Relaxed crystal structures

AlRe2O6 (P42/mnm), relaxed in r2SCAN:
{"group": "P4_2/mnm", "cell": {"a": 4.659, "c": 8.315}, "sites": [["Al", "2a", 0, 0, 0], ["Re", "4e", 0, 0, 0.3501], ["O", "4f", 0.2721, 0.2721, 0], ["O", "8j", 0.3023, 0.3023, 0.3336]]}

AlOs2O6 (P42/mnm), relaxed in r2SCAN:
{"group": "P4_2/mnm", "cell": {"a": 4.627, "c": 8.38}, "sites": [["Al", "2a", 0, 0, 0], ["Os", "4e", 0, 0, 0.3463], ["O", "4f", 0.2763, 0.2763, 0], ["O", "8j", 0.3057, 0.3057, 0.3359]]}

Al5C3O (P63mc), relaxed in r2SCAN:
{"group": "P6_3mc", "cell": {"a": 3.324, "c": 21.587}, "sites": [["C", "2a", 0, 0, 0], ["Al", "2b", "1/3", "2/3", 0.042], ["O", "2b", "1/3", "2/3", 0.1287], ["Al", "2a", 0, 0, 0.1588], ["C", "2a", 0, 0, 0.2473], ["Al", "2b", "1/3", "2/3", 0.265], ["Al", "2a", 0, 0, 0.3493], ["C", "2b", "1/3", "2/3", 0.3642], ["Al", "2b", "1/3", "2/3", 0.4533]]}

Al2B2O (R-3m), relaxed in PBEsol:
{"group": "R-3m", "cell": {"a": 2.963, "c": 37.178}, "sites": [["Al", "3a", 0, 0, 0], ["Al", "3b", 0, 0, 0.5], ["Al", "6c", 0, 0, 0.0892], ["O", "6c", 0, 0, 0.1412], ["B", "6c", 0, 0, 0.3822], ["B", "6c", 0, 0, 0.29]]}

AlRh2O6 (P42/mnm), relaxed in r2SCAN:
{"group": "P4_2/mnm", "cell": {"a": 4.442, "c": 9}, "sites": [["Al", "2a", 0, 0, 0], ["Rh", "4e", 0, 0, 0.3318], ["O", "4f", 0.3001, 0.3001, 0], ["O", "8j", 0.3068, 0.3068, 0.3387]]}

PtAlO4 (I41md), relaxed in r2SCAN:
{"group": "I4_1md", "cell": {"a": 6.286, "c": 5.988}, "sites": [["Pt", "4a", 0, 0, 0], ["Al", "4a", 0, 0, 0.4851], ["O", "8b", 0, 0.3083, 0.9866], ["O", "8b", 0, 0.3013, 0.5043]]}

AlIrO4 (I41md), relaxed in r2SCAN:
{"group": "I4_1md", "cell": {"a": 6.26, "c": 5.964}, "sites": [["Ir", "4a", 0, 0, 0], ["Al", "4a", 0, 0, 0.4859], ["O", "8b", 0, 0.3057, 0.99], ["O", "8b", 0, 0.3014, 0.5039]]}

AlIr2O6 (Pnnm), relaxed in r2SCAN:
{"group": "Pnnm", "cell": {"a": 13.329, "b": 4.44, "c": 3.074}, "sites": [["Al", "2a", 0, 0, 0], ["Ir", "4g", 0.336, 0.0048, 0], ["O", "4g", 0.0998, 0.3043, 0], ["O", "4g", 0.4375, 0.3127, 0], ["O", "4g", 0.2305, 0.6978, 0]]}
